Relaxed point defects in SmOF (R-3m)

Each is one defect in a periodic cell, named by the atoms that it adds and removes. Nearby atoms may have rearranged, and its site needn't be the most stable one. Unless it was free, the lattice is the bulk crystal's, which may come from another functional.

Zr in place of one Sm atom (F22O22Sm21Zr, charge -1), loosely relaxed in r2SCAN:
66
Lattice="7.7964 -6.7519 0 -7.7964 -2.2506 6.4669 -1.9491 -7.8772 -6.4669" pbc="T T T"
F -0.02 -8.992 -5.758
Sm 3.95 -13.454 -4.656
Sm -1.958 -10.165 -4.694
Sm 1.916 -10.094 -4.683
O -0.032 -11.251 -4.084
O 3.808 -11.225 -4.124
O -1.96 -7.974 -4.136
O 1.937 -7.852 -4.088
O -5.865 -10.134 -2.356
O 1.963 -10.146 -2.36
O -0.016 -13.482 -2.34
O 5.848 -10.057 -2.3
O -1.947 -9.912 -2.326
O -3.892 -6.916 -2.265
O -0.004 -6.918 -2.27
Zr -1.948 -7.616 -2.059
Sm 3.97 -11.318 -1.812
Sm 5.849 -7.848 -1.754
Sm -0.07 -4.564 -1.805
Sm -3.876 -11.187 -1.744
Sm -0.014 -11.187 -1.748
Sm -5.887 -7.903 -1.736
Sm 1.988 -7.924 -1.747
F -5.845 -12.356 -0.703
F 1.984 -12.374 -0.718
F -1.959 -12.317 -0.728
F -7.814 -9.004 -0.678
F 3.898 -9.029 -0.69
F -1.95 -5.753 -0.697
F 1.915 -5.638 -0.718
F 0.004 -2.273 -0.698
F -4.004 -9.057 -0.638
F 0.114 -9.056 -0.63
F -1.943 -14.599 0.658
F -3.898 -11.28 0.742
F -0.005 -11.295 0.723
F -5.879 -7.858 0.73
F -1.949 -7.897 0.684
F 5.843 -7.874 0.717
F 1.993 -7.847 0.743
F -3.838 -4.505 0.702
F -0.033 -4.531 0.696
F 3.865 -4.497 0.708
Sm -1.954 -12.452 1.844
Sm -7.855 -8.954 1.816
Sm -3.886 -9.009 1.764
Sm -0.025 -9.011 1.754
Sm 3.907 -8.989 1.786
Sm -1.948 -5.651 1.795
Sm -5.82 -5.613 1.774
Sm 1.963 -5.628 1.794
O -1.948 -10.139 2.374
O 1.95 -10.118 2.352
O -3.888 -6.758 2.371
O 0.003 -6.756 2.363
O -7.719 -6.714 2.358
O 3.915 -6.733 2.389
O -1.937 -3.373 2.397
O -3.886 -8.989 4.132
O 0.001 -8.991 4.123
O -5.854 -5.629 4.118
O -1.951 -5.616 4.122
Sm -3.912 -6.741 4.708
Sm -0.005 -6.733 4.688
Sm -5.863 -3.39 4.697
F -1.947 -7.849 5.804

Zr in place of one Sm atom (F22O22Sm21Zr, atomic moments summing to 0.7 μB), loosely relaxed in r2SCAN:
66
Lattice="7.7964 -6.7519 0 -7.7964 -2.2506 6.4669 -1.9491 -7.8772 -6.4669" pbc="T T T"
F -0.021 -8.996 -5.76
Sm 3.906 -13.494 -4.685
Sm -1.959 -10.133 -4.703
Sm 1.932 -10.115 -4.691
O 3.863 -11.263 -4.101
O -0.031 -11.239 -4.089
O -1.961 -7.914 -4.103
O 1.936 -7.858 -4.102
O -0.017 -13.486 -2.354
O -5.867 -10.129 -2.366
O 1.961 -10.138 -2.364
O 5.842 -10.099 -2.353
O -1.954 -9.901 -2.338
O -3.852 -6.875 -2.292
O -0.056 -6.88 -2.299
Zr -1.957 -7.725 -1.969
Sm 3.928 -11.282 -1.78
Sm -3.894 -11.2 -1.765
Sm -0.015 -11.198 -1.764
Sm -5.872 -7.895 -1.753
Sm 1.965 -7.903 -1.762
Sm 5.843 -7.858 -1.78
Sm -0.036 -4.529 -1.78
F -5.847 -12.357 -0.712
F 1.964 -12.375 -0.734
F -1.962 -12.315 -0.74
F -7.809 -9.004 -0.692
F -3.95 -9.018 -0.689
F 0.049 -9.02 -0.684
F 3.898 -9.024 -0.709
F -1.953 -5.678 -0.725
F 1.916 -5.637 -0.733
F -0.008 -2.268 -0.713
F -1.954 -7.872 0.59
F -1.952 -14.611 0.691
F -3.908 -11.273 0.728
F -0.004 -11.287 0.71
F -5.876 -7.865 0.716
F 1.978 -7.855 0.721
F 5.846 -7.867 0.706
F -3.878 -4.499 0.708
F -0.015 -4.508 0.7
F 3.871 -4.495 0.708
Sm -3.892 -8.995 1.744
Sm -0.019 -8.996 1.737
Sm -1.954 -12.395 1.79
Sm -7.818 -8.994 1.784
Sm 3.897 -8.993 1.776
Sm -5.847 -5.623 1.774
Sm -1.953 -5.636 1.77
Sm 1.944 -5.62 1.784
O -1.951 -10.121 2.346
O 1.939 -10.121 2.343
O -7.78 -6.76 2.374
O -3.894 -6.753 2.353
O -0.011 -6.754 2.35
O 3.906 -6.73 2.377
O -1.936 -3.365 2.378
O -3.894 -8.994 4.108
O -0.009 -8.991 4.105
O -5.861 -5.63 4.105
O -1.955 -5.612 4.108
Sm -3.905 -6.743 4.691
Sm -0.012 -6.737 4.684
Sm -5.867 -3.38 4.683
F -1.956 -7.86 5.785

Zr in place of one Sm atom (F50O50Sm49Zr, charge +1), loosely relaxed in r2SCAN:
150
Lattice="-9.7455 -5.6266 6.4669 0 11.2532 6.4669 -9.7455 5.6266 -6.4669" pbc="T T T"
O -9.744 5.625 -4.033
O -13.64 3.374 -2.363
O -5.846 3.374 -2.364
O -9.742 10.124 -2.364
O -9.742 3.592 -2.315
O -11.502 6.64 -2.315
O -7.984 6.638 -2.315
Zr -9.744 5.623 -1.936
Sm -15.592 2.247 -1.784
Sm -3.894 2.247 -1.784
Sm -11.707 2.265 -1.756
Sm -7.779 2.266 -1.756
Sm -13.633 5.603 -1.756
Sm -5.853 5.603 -1.756
Sm -11.668 9.003 -1.756
Sm -7.817 9.003 -1.756
Sm -9.743 12.378 -1.784
F -17.542 1.121 -0.703
F -13.635 1.138 -0.713
F -5.851 1.138 -0.713
F -1.945 1.122 -0.703
F -9.743 1.186 -0.749
F -15.574 4.497 -0.713
F -11.678 4.505 -0.731
F -7.803 4.504 -0.727
F -3.912 4.497 -0.713
F -13.586 7.844 -0.748
F -5.899 7.843 -0.749
F -9.742 7.863 -0.73
F -11.682 11.238 -0.713
F -7.804 11.237 -0.713
F -9.743 14.629 -0.703
F -9.743 5.626 0.541
F -15.603 2.241 0.707
F -11.697 2.247 0.705
F -7.789 2.246 0.706
F -3.884 2.241 0.707
F -13.644 5.62 0.705
F -5.841 5.621 0.706
F -11.69 9.005 0.705
F -7.795 9.005 0.705
F -9.743 12.391 0.707
Sm -17.536 1.124 1.748
Sm -1.951 1.125 1.747
Sm -9.743 7.869 1.75
Sm -9.743 14.623 1.748
Sm -13.644 1.124 1.781
Sm -9.743 1.128 1.773
Sm -5.842 1.124 1.781
Sm -15.591 4.495 1.781
Sm -11.686 4.502 1.75
Sm -7.798 4.502 1.75
Sm -3.895 4.496 1.781
Sm -13.637 7.873 1.772
Sm -5.849 7.873 1.773
Sm -11.689 11.252 1.78
Sm -7.797 11.253 1.781
O -9.742 3.39 2.34
O -11.678 6.741 2.34
O -7.808 6.741 2.34
O -15.626 0.018 2.387
O -11.696 0.001 2.356
O -7.79 0.001 2.356
O -3.86 0.018 2.387
O -17.539 3.331 2.387
O -1.946 3.332 2.387
O -13.642 3.373 2.353
O -5.844 3.373 2.353
O -15.589 6.744 2.355
O -3.896 6.744 2.356
O -13.636 10.127 2.356
O -9.743 10.127 2.352
O -5.85 10.128 2.356
O -11.656 13.521 2.387
O -7.83 13.521 2.387
O -11.695 -2.254 4.102
O -7.792 -2.254 4.102
O -13.654 1.116 4.11
O -9.743 1.124 4.099
O -5.831 1.116 4.11
O -15.603 4.491 4.11
O -11.695 4.498 4.098
O -7.791 4.497 4.099
O -3.882 4.49 4.111
O -17.542 7.873 4.102
O -13.641 7.874 4.1
O -9.743 7.878 4.097
O -5.846 7.874 4.1
O -1.944 7.873 4.102
O -15.591 11.253 4.102
O -11.692 11.266 4.11
O -7.795 11.266 4.111
O -3.896 11.254 4.102
Sm -9.744 -3.376 4.675
Sm -11.694 -0.001 4.687
Sm -7.792 -0.001 4.688
Sm -13.642 3.374 4.686
Sm -9.744 3.377 4.683
Sm -5.845 3.374 4.687
Sm -15.591 6.747 4.687
Sm -11.69 6.748 4.682
Sm -7.797 6.748 4.682
Sm -3.896 6.747 4.687
Sm -17.539 10.124 4.675
Sm -13.64 10.127 4.687
Sm -9.744 10.125 4.686
Sm -5.847 10.127 4.688
Sm -1.949 10.125 4.675
F -9.743 -1.137 5.761
F -11.697 2.241 5.756
F -7.789 2.24 5.757
F -13.65 5.624 5.756
F -9.743 5.624 5.75
F -5.835 5.624 5.757
F -15.598 9.005 5.761
F -11.697 9.007 5.756
F -7.79 9.008 5.756
F -3.888 9.004 5.761
F -9.743 -3.404 7.18
F -11.692 -0.031 7.181
F -7.794 -0.031 7.181
F -13.664 3.36 7.16
F -9.743 3.369 7.166
F -5.822 3.36 7.161
F -15.615 6.763 7.181
F -11.696 6.752 7.166
F -7.79 6.752 7.166
F -3.871 6.764 7.181
F -17.562 10.138 7.18
F -13.666 10.139 7.181
F -5.82 10.139 7.181
F -1.924 10.138 7.18
F -9.743 10.152 7.16
Sm -9.742 -1.137 8.24
Sm -11.693 2.243 8.232
Sm -7.793 2.243 8.232
Sm -13.646 5.625 8.232
Sm -9.743 5.624 8.227
Sm -5.84 5.626 8.232
Sm -15.598 9.004 8.241
Sm -11.695 9.003 8.232
Sm -7.79 9.003 8.232
Sm -3.887 9.004 8.24
O -9.743 1.11 8.816
O -11.698 4.495 8.812
O -7.788 4.495 8.813
O -13.652 7.881 8.816
O -9.743 7.882 8.812
O -5.833 7.881 8.817
O -9.744 5.624 10.562

Zr in place of one Sm atom (F22O22Sm21Zr, charge +1), loosely relaxed in HSE06:
66
Lattice="7.7964 -6.7519 0 -7.7964 -2.2506 6.4669 -1.9491 -7.8772 -6.4669" pbc="T T T"
F -0.029 -8.994 -5.734
Sm 3.878 -13.495 -4.709
Sm -1.953 -10.141 -4.707
Sm 1.938 -10.126 -4.663
O 1.981 -14.599 -4.063
O 3.886 -11.292 -4.067
O -0.038 -11.238 -4.059
O 1.919 -7.853 -4.071
O -1.957 -7.872 -4.038
O 0.002 -13.504 -2.36
O -5.859 -10.129 -2.371
O 1.961 -10.133 -2.364
O 5.848 -10.115 -2.378
O -1.945 -9.908 -2.332
O -3.708 -6.86 -2.328
O -0.192 -6.87 -2.335
Zr -1.952 -7.88 -1.963
Sm -3.928 -11.245 -1.766
Sm 0.026 -11.241 -1.764
Sm 3.933 -11.245 -1.765
Sm -5.841 -7.9 -1.768
Sm 1.954 -7.902 -1.769
Sm 5.844 -7.86 -1.804
Sm -0.022 -4.495 -1.771
F 2.003 -12.397 -0.772
F -1.958 -12.309 -0.756
F 1.885 -5.661 -0.769
F -5.853 -12.364 -0.715
F -7.782 -9.001 -0.709
F -3.901 -9.012 -0.73
F 0.012 -9.008 -0.721
F 3.895 -9.012 -0.727
F -1.943 -5.616 -0.737
F -0.005 -2.265 -0.715
F -1.952 -7.872 0.577
F -1.952 -14.629 0.715
F 0.017 -11.3 0.721
F -5.852 -7.873 0.721
F 1.983 -7.862 0.736
F 5.863 -7.868 0.728
F -3.881 -4.485 0.736
F 0.005 -4.494 0.728
F 3.86 -4.496 0.723
F -3.919 -11.274 0.755
Sm -1.95 -12.378 1.795
Sm -7.785 -8.997 1.758
Sm -3.89 -8.995 1.771
Sm -0.005 -8.996 1.764
Sm 3.9 -9.002 1.797
Sm -5.841 -5.627 1.801
Sm -1.948 -5.636 1.776
Sm 1.942 -5.627 1.808
O -1.945 -10.118 2.35
O 1.946 -10.125 2.362
O -7.795 -6.794 2.399
O -3.886 -6.759 2.363
O -0.011 -6.757 2.361
O -1.913 -3.363 2.406
O -3.902 -9.007 4.095
O -0.006 -8.992 4.097
O -5.858 -5.631 4.094
O -1.958 -5.622 4.101
Sm -3.904 -6.752 4.671
Sm -0.01 -6.745 4.669
Sm -5.863 -3.38 4.665
F -1.961 -7.871 5.77

Zr in place of one Sm atom (F22O22Sm21Zr, atomic moments summing to 0.7 μB), relaxed in HSE06:
66
Lattice="7.7964 -6.7519 0 -7.7964 -2.2506 6.4669 -1.9491 -7.8772 -6.4669" pbc="T T T"
F -0.015 -8.997 -5.746
Sm 3.9 -13.497 -4.679
Sm -1.958 -10.126 -4.677
Sm 1.934 -10.118 -4.677
O 3.875 -11.273 -4.084
O -0.028 -11.239 -4.081
O -1.963 -7.901 -4.122
O 1.938 -7.861 -4.096
O -0.018 -13.493 -2.364
O -5.871 -10.127 -2.379
O 1.957 -10.135 -2.382
O 5.843 -10.107 -2.369
O -1.954 -9.938 -2.363
O -3.864 -6.852 -2.32
O -0.046 -6.863 -2.326
Zr -1.957 -7.722 -1.968
Sm 3.92 -11.272 -1.793
Sm -3.896 -11.198 -1.78
Sm -0.018 -11.198 -1.78
Sm -5.864 -7.891 -1.771
Sm 1.959 -7.901 -1.78
Sm 5.845 -7.858 -1.799
Sm -0.027 -4.52 -1.788
F -1.964 -12.312 -0.756
F -5.851 -12.362 -0.728
F 1.964 -12.371 -0.748
F -7.803 -9.001 -0.705
F -3.975 -9.031 -0.69
F 0.075 -9.033 -0.681
F 3.891 -9.023 -0.728
F -1.951 -5.663 -0.746
F 1.917 -5.637 -0.748
F -0.003 -2.261 -0.724
F -1.956 -7.865 0.621
F -1.954 -14.607 0.705
F -0.005 -11.296 0.733
F -5.874 -7.856 0.733
F 1.983 -7.853 0.74
F 5.837 -7.874 0.714
F -3.875 -4.498 0.727
F -0.019 -4.508 0.717
F 3.871 -4.49 0.721
F -3.907 -11.279 0.751
Sm -1.954 -12.393 1.801
Sm -7.813 -8.997 1.792
Sm -3.895 -8.995 1.764
Sm -0.017 -8.996 1.755
Sm 3.894 -8.993 1.792
Sm -5.849 -5.628 1.792
Sm -1.951 -5.628 1.795
Sm 1.944 -5.618 1.805
O -1.951 -10.122 2.354
O 1.939 -10.126 2.356
O -7.79 -6.771 2.391
O -3.893 -6.753 2.365
O -0.012 -6.757 2.36
O 3.905 -6.729 2.385
O -1.937 -3.362 2.393
O -3.892 -8.999 4.098
O -0.007 -8.993 4.093
O -5.858 -5.628 4.092
O -1.954 -5.618 4.101
Sm -3.904 -6.747 4.674
Sm -0.011 -6.739 4.668
Sm -5.865 -3.378 4.668
F -1.955 -7.865 5.766

Zr in place of one Sm atom (F22O22Sm21Zr, charge -1), loosely relaxed in HSE06:
66
Lattice="7.7964 -6.7519 0 -7.7964 -2.2506 6.4669 -1.9491 -7.8772 -6.4669" pbc="T T T"
F -0.015 -8.992 -5.749
Sm -1.956 -10.158 -4.682
Sm 1.92 -10.098 -4.664
Sm 3.961 -13.447 -4.643
O -0.037 -11.248 -4.074
O 3.809 -11.226 -4.111
O -1.958 -7.974 -4.138
O 1.934 -7.857 -4.082
O -0.015 -13.487 -2.352
O -5.869 -10.135 -2.369
O 1.958 -10.144 -2.371
O 5.845 -10.056 -2.311
O -1.946 -9.924 -2.344
O -3.897 -6.905 -2.282
O -0.005 -6.915 -2.288
Zr -1.954 -7.607 -2.075
Sm 3.976 -11.317 -1.826
Sm -3.882 -11.181 -1.755
Sm -0.008 -11.185 -1.762
Sm 1.981 -7.925 -1.767
Sm 5.851 -7.853 -1.773
Sm -0.077 -4.562 -1.826
Sm -5.873 -7.902 -1.75
F -5.845 -12.361 -0.713
F 1.983 -12.372 -0.726
F -1.958 -12.311 -0.747
F -7.806 -9.003 -0.695
F 3.891 -9.027 -0.701
F -1.949 -5.749 -0.695
F 1.91 -5.64 -0.731
F 0.008 -2.267 -0.706
F -4.007 -9.063 -0.641
F 0.118 -9.059 -0.632
F -1.944 -14.597 0.657
F -0.008 -11.299 0.736
F -5.873 -7.853 0.741
F -1.952 -7.899 0.707
F 5.838 -7.876 0.723
F -3.838 -4.502 0.725
F -0.036 -4.529 0.71
F 3.864 -4.495 0.718
F -3.895 -11.284 0.757
F 1.994 -7.845 0.756
Sm -3.895 -9.014 1.781
Sm -0.024 -9.017 1.769
Sm 3.907 -8.982 1.803
Sm -7.86 -8.942 1.825
Sm -5.827 -5.621 1.795
Sm -1.947 -5.643 1.819
Sm 1.963 -5.624 1.807
Sm -1.951 -12.464 1.864
O -1.949 -10.139 2.381
O 1.952 -10.122 2.36
O -3.883 -6.758 2.384
O 0.001 -6.759 2.372
O -7.719 -6.717 2.368
O 3.913 -6.727 2.398
O -1.932 -3.366 2.411
O -3.887 -8.995 4.121
O 0.003 -8.993 4.109
O -5.846 -5.628 4.109
O -1.949 -5.618 4.118
Sm -3.913 -6.748 4.695
Sm -0.004 -6.737 4.674
Sm -5.863 -3.393 4.68
F -1.946 -7.855 5.787

Hf in place of one Sm atom (F22HfO22Sm21, charge +1), loosely relaxed in r2SCAN:
66
Lattice="7.7964 -6.7519 0 -7.7964 -2.2506 6.4669 -1.9491 -7.8772 -6.4669" pbc="T T T"
F -0.032 -8.996 -5.745
Sm 3.887 -13.498 -4.717
Sm -1.953 -10.134 -4.708
Sm 1.938 -10.125 -4.678
O 1.984 -14.596 -4.069
O 3.884 -11.295 -4.077
O -0.037 -11.236 -4.064
O 1.92 -7.852 -4.083
O -1.959 -7.871 -4.02
O -5.858 -10.13 -2.366
O 1.966 -10.133 -2.356
O 5.846 -10.109 -2.375
O 0.002 -13.505 -2.35
O -1.945 -9.885 -2.298
O -3.689 -6.873 -2.293
O -0.211 -6.884 -2.3
Hf -1.951 -7.879 -1.955
Sm 3.935 -11.252 -1.755
Sm -3.918 -11.243 -1.757
Sm 0.02 -11.236 -1.751
Sm -5.837 -7.899 -1.754
Sm 1.946 -7.897 -1.757
Sm 5.842 -7.856 -1.791
Sm -0.024 -4.503 -1.757
F 1.999 -12.393 -0.76
F 1.886 -5.656 -0.757
F -5.848 -12.358 -0.706
F -1.959 -12.313 -0.747
F -7.782 -9.004 -0.699
F -3.919 -9.023 -0.713
F 0.035 -9.025 -0.7
F 3.896 -9.012 -0.717
F -1.943 -5.594 -0.718
F -0.009 -2.27 -0.705
F -1.95 -7.871 0.492
F -1.946 -14.63 0.703
F -3.917 -11.281 0.744
F 0.015 -11.31 0.714
F -5.863 -7.871 0.711
F 1.99 -7.854 0.726
F 5.867 -7.867 0.715
F -3.891 -4.484 0.726
F 0.014 -4.487 0.721
F 3.859 -4.498 0.712
Sm -3.893 -8.996 1.748
Sm -0.005 -8.995 1.74
Sm -1.951 -12.384 1.777
Sm -7.793 -9.001 1.755
Sm 3.903 -8.998 1.782
Sm -5.843 -5.632 1.787
Sm -1.947 -5.634 1.755
Sm 1.943 -5.624 1.795
O -1.945 -10.112 2.33
O 1.943 -10.122 2.348
O -3.881 -6.763 2.344
O -0.014 -6.76 2.344
O -7.795 -6.797 2.398
O -1.913 -3.366 2.392
O -3.904 -9.007 4.103
O -0.007 -8.993 4.106
O -5.855 -5.629 4.103
O -1.96 -5.623 4.107
Sm -3.905 -6.754 4.684
Sm -0.01 -6.744 4.683
Sm -5.863 -3.377 4.681
F -1.962 -7.868 5.782

Hf in place of one Sm atom (F22HfO22Sm21, charge -1), loosely relaxed in r2SCAN:
66
Lattice="7.7964 -6.7519 0 -7.7964 -2.2506 6.4669 -1.9491 -7.8772 -6.4669" pbc="T T T"
F -0.034 -8.99 -5.746
Sm -1.979 -10.097 -4.7
Sm 3.797 -13.439 -4.602
Sm 1.956 -10.228 -4.6
O 4.024 -11.196 -4.151
O -0.119 -11.177 -4.086
O 1.914 -7.839 -4.081
O -1.935 -7.857 -4.006
O -5.858 -10.143 -2.369
O 5.865 -10.075 -2.384
O -0.089 -13.573 -2.293
O 1.985 -10.016 -2.289
O -1.979 -9.904 -2.294
O -0.189 -6.835 -2.281
O -3.599 -6.915 -2.207
Hf -1.884 -7.92 -1.928
Sm 0.131 -11.307 -1.803
Sm 3.852 -11.315 -1.824
Sm 5.827 -7.857 -1.779
Sm -5.816 -7.787 -1.823
Sm -3.922 -11.22 -1.74
Sm 1.944 -7.848 -1.748
Sm -0.039 -4.476 -1.743
F -5.846 -12.358 -0.681
F -1.95 -12.305 -0.742
F -7.783 -9.015 -0.687
F -3.991 -9.049 -0.679
F -0.018 -9.003 -0.742
F 3.91 -8.991 -0.703
F 1.907 -5.616 -0.729
F -1.935 -5.485 -0.684
F -0.008 -2.252 -0.699
F 1.983 -12.385 -0.623
F -1.965 -7.843 0.387
F -1.929 -14.626 0.699
F -3.91 -11.263 0.74
F 0.037 -11.265 0.702
F -5.876 -7.855 0.718
F 1.943 -7.864 0.705
F 5.872 -7.856 0.706
F -3.91 -4.507 0.725
F 0.027 -4.475 0.728
F 3.869 -4.492 0.655
Sm -7.797 -9 1.745
Sm -3.931 -9.006 1.737
Sm 0.007 -8.977 1.738
Sm -1.932 -5.616 1.744
Sm -1.908 -12.342 1.763
Sm 3.898 -9.038 1.766
Sm -5.839 -5.629 1.805
Sm 2.033 -5.574 1.866
O -1.954 -10.057 2.318
O 3.906 -6.872 2.318
O -3.874 -6.763 2.336
O -0.033 -6.759 2.342
O 1.921 -10.12 2.358
O -7.778 -6.786 2.402
O -1.917 -3.379 2.386
O -3.904 -8.988 4.104
O -0.009 -9 4.11
O -5.842 -5.613 4.123
O -1.974 -5.608 4.111
Sm -0.049 -6.759 4.703
Sm -3.901 -6.739 4.683
Sm -5.842 -3.35 4.702
F -1.983 -7.862 5.801

Hf in place of one Sm atom (F22HfO22Sm21, atomic moments summing to 0.5 μB), loosely relaxed in r2SCAN:
66
Lattice="7.7964 -6.7519 0 -7.7964 -2.2506 6.4669 -1.9491 -7.8772 -6.4669" pbc="T T T"
F -0.035 -8.993 -5.749
Sm 3.825 -13.464 -4.654
Sm -1.974 -10.11 -4.709
Sm 1.945 -10.177 -4.645
O -0.088 -11.204 -4.082
O 3.966 -11.225 -4.133
O 1.912 -7.85 -4.088
O -1.957 -7.864 -4.012
O -5.861 -10.132 -2.367
O 5.847 -10.099 -2.379
O -0.061 -13.541 -2.327
O 1.97 -10.065 -2.332
O -1.954 -9.897 -2.296
O -3.646 -6.897 -2.255
O -0.201 -6.867 -2.292
Hf -1.925 -7.899 -1.935
Sm 0.072 -11.27 -1.783
Sm 3.878 -11.291 -1.803
Sm -3.925 -11.228 -1.752
Sm 1.94 -7.873 -1.753
Sm 5.83 -7.859 -1.786
Sm -5.833 -7.831 -1.8
Sm -0.037 -4.491 -1.753
F -5.851 -12.359 -0.696
F 1.978 -12.385 -0.67
F -1.957 -12.31 -0.747
F -7.786 -9.006 -0.698
F -3.942 -9.025 -0.711
F 0.022 -9.031 -0.717
F 3.895 -9.01 -0.715
F -1.944 -5.559 -0.715
F 1.892 -5.635 -0.743
F -0.012 -2.262 -0.705
F -1.949 -7.863 0.423
F -1.948 -14.634 0.7
F -3.921 -11.261 0.731
F 0.019 -11.289 0.708
F -5.871 -7.87 0.708
F 1.957 -7.857 0.712
F 5.863 -7.857 0.706
F -3.899 -4.502 0.715
F 0.012 -4.484 0.721
F 3.856 -4.495 0.677
Sm -7.804 -9.004 1.745
Sm -3.917 -9.002 1.738
Sm -0.004 -8.988 1.735
Sm -1.945 -5.625 1.743
Sm -1.931 -12.361 1.764
Sm 3.895 -9.023 1.768
Sm -5.846 -5.633 1.791
Sm 1.981 -5.603 1.825
O -1.956 -10.085 2.322
O 1.928 -10.124 2.349
O -3.88 -6.765 2.334
O -0.028 -6.758 2.338
O 3.906 -6.822 2.342
O -7.791 -6.796 2.397
O -1.918 -3.372 2.386
O -3.91 -8.999 4.099
O -0.013 -8.998 4.105
O -5.853 -5.623 4.11
O -1.971 -5.614 4.104
Sm -0.036 -6.755 4.692
Sm -3.906 -6.747 4.68
Sm -5.856 -3.363 4.687
F -1.981 -7.865 5.793

Hf in place of one Sm atom (F22HfO22Sm21, charge +1), loosely relaxed in HSE06:
66
Lattice="7.7964 -6.7519 0 -7.7964 -2.2506 6.4669 -1.9491 -7.8772 -6.4669" pbc="T T T"
F -0.033 -8.994 -5.732
Sm 3.882 -13.499 -4.704
Sm -1.952 -10.136 -4.7
Sm 1.938 -10.129 -4.66
O 1.986 -14.595 -4.059
O 3.888 -11.301 -4.064
O -0.042 -11.235 -4.053
O 1.912 -7.852 -4.071
O -1.958 -7.87 -4.027
O -0.003 -13.506 -2.362
O -5.863 -10.13 -2.375
O 1.966 -10.134 -2.369
O 5.847 -10.108 -2.385
O -1.945 -9.892 -2.316
O -3.697 -6.867 -2.312
O -0.205 -6.88 -2.319
Hf -1.955 -7.878 -1.97
Sm -3.932 -11.243 -1.764
Sm 0.029 -11.237 -1.761
Sm 3.935 -11.245 -1.762
Sm -5.841 -7.903 -1.764
Sm 1.956 -7.904 -1.768
Sm 5.844 -7.856 -1.81
Sm -0.025 -4.494 -1.767
F 2.002 -12.397 -0.775
F -1.959 -12.309 -0.761
F 1.885 -5.66 -0.772
F -5.856 -12.363 -0.714
F -7.784 -9.003 -0.705
F -3.928 -9.027 -0.721
F 0.044 -9.025 -0.709
F 3.899 -9.012 -0.724
F -1.942 -5.586 -0.729
F -0.005 -2.265 -0.714
F -1.951 -7.871 0.496
F -1.951 -14.629 0.713
F 0.016 -11.314 0.725
F -5.861 -7.867 0.726
F 1.993 -7.853 0.741
F 5.866 -7.868 0.726
F -3.886 -4.482 0.743
F 0.013 -4.489 0.735
F 3.858 -4.496 0.723
F -3.92 -11.284 0.761
Sm -1.949 -12.375 1.794
Sm -7.79 -8.999 1.763
Sm -3.898 -9 1.767
Sm 0.002 -9 1.758
Sm 3.9 -9.001 1.801
Sm -5.842 -5.63 1.8
Sm -1.948 -5.627 1.774
Sm 1.942 -5.625 1.811
O -1.945 -10.106 2.338
O -0.019 -6.761 2.35
O 1.944 -10.125 2.358
O -7.797 -6.803 2.407
O -3.877 -6.764 2.353
O -1.906 -3.359 2.409
O -3.902 -9.006 4.094
O -0.007 -8.993 4.095
O -5.853 -5.632 4.09
O -1.956 -5.622 4.101
Sm -3.899 -6.753 4.667
Sm -0.012 -6.749 4.663
Sm -5.865 -3.377 4.661
F -1.96 -7.87 5.773

Hf in place of one Sm atom (F22HfO22Sm21, charge -1), relaxed in HSE06:
66
Lattice="7.7964 -6.7519 0 -7.7964 -2.2506 6.4669 -1.9491 -7.8772 -6.4669" pbc="T T T"
F -0.036 -8.989 -5.737
Sm -1.977 -10.097 -4.687
Sm 3.789 -13.435 -4.594
Sm 1.956 -10.241 -4.584
O -0.117 -11.181 -4.071
O 4.023 -11.198 -4.134
O 1.911 -7.833 -4.069
O -1.931 -7.86 -4.014
O -5.861 -10.152 -2.379
O 5.872 -10.066 -2.394
O -0.087 -13.578 -2.307
O 1.987 -10.019 -2.301
O -1.99 -9.904 -2.314
O -0.186 -6.833 -2.3
O -3.61 -6.91 -2.23
Hf -1.888 -7.919 -1.948
Sm 0.144 -11.319 -1.814
Sm 3.848 -11.316 -1.831
Sm -3.928 -11.218 -1.753
Sm 1.945 -7.852 -1.764
Sm 5.832 -7.855 -1.798
Sm -5.817 -7.783 -1.831
Sm -0.043 -4.473 -1.757
F -1.952 -12.3 -0.753
F -0.017 -9.004 -0.755
F 1.903 -5.621 -0.757
F -5.848 -12.363 -0.699
F -3.999 -9.055 -0.682
F -7.783 -9.019 -0.69
F 3.911 -8.99 -0.712
F -1.935 -5.473 -0.691
F -0.001 -2.252 -0.71
F 1.986 -12.387 -0.619
F -1.968 -7.836 0.397
F -1.929 -14.625 0.702
F 0.034 -11.268 0.723
F -5.874 -7.853 0.743
F 1.943 -7.868 0.716
F 5.875 -7.86 0.712
F 0.026 -4.477 0.741
F 3.867 -4.493 0.656
F -3.914 -11.261 0.757
F -3.908 -4.5 0.754
Sm -1.913 -12.342 1.78
Sm -7.798 -9.001 1.759
Sm -3.935 -9.008 1.755
Sm 0.008 -8.976 1.758
Sm 3.9 -9.034 1.787
Sm -5.84 -5.628 1.823
Sm -1.93 -5.61 1.763
Sm 2.041 -5.571 1.881
O -1.952 -10.054 2.326
O 3.909 -6.872 2.333
O -3.872 -6.763 2.345
O 1.923 -10.118 2.369
O -7.78 -6.787 2.411
O -0.041 -6.764 2.352
O -1.913 -3.374 2.398
O -3.903 -8.993 4.095
O -0.004 -8.998 4.101
O -5.84 -5.613 4.109
O -1.973 -5.609 4.104
Sm -0.047 -6.758 4.683
Sm -3.899 -6.742 4.662
Sm -5.84 -3.349 4.687
F -1.981 -7.862 5.776
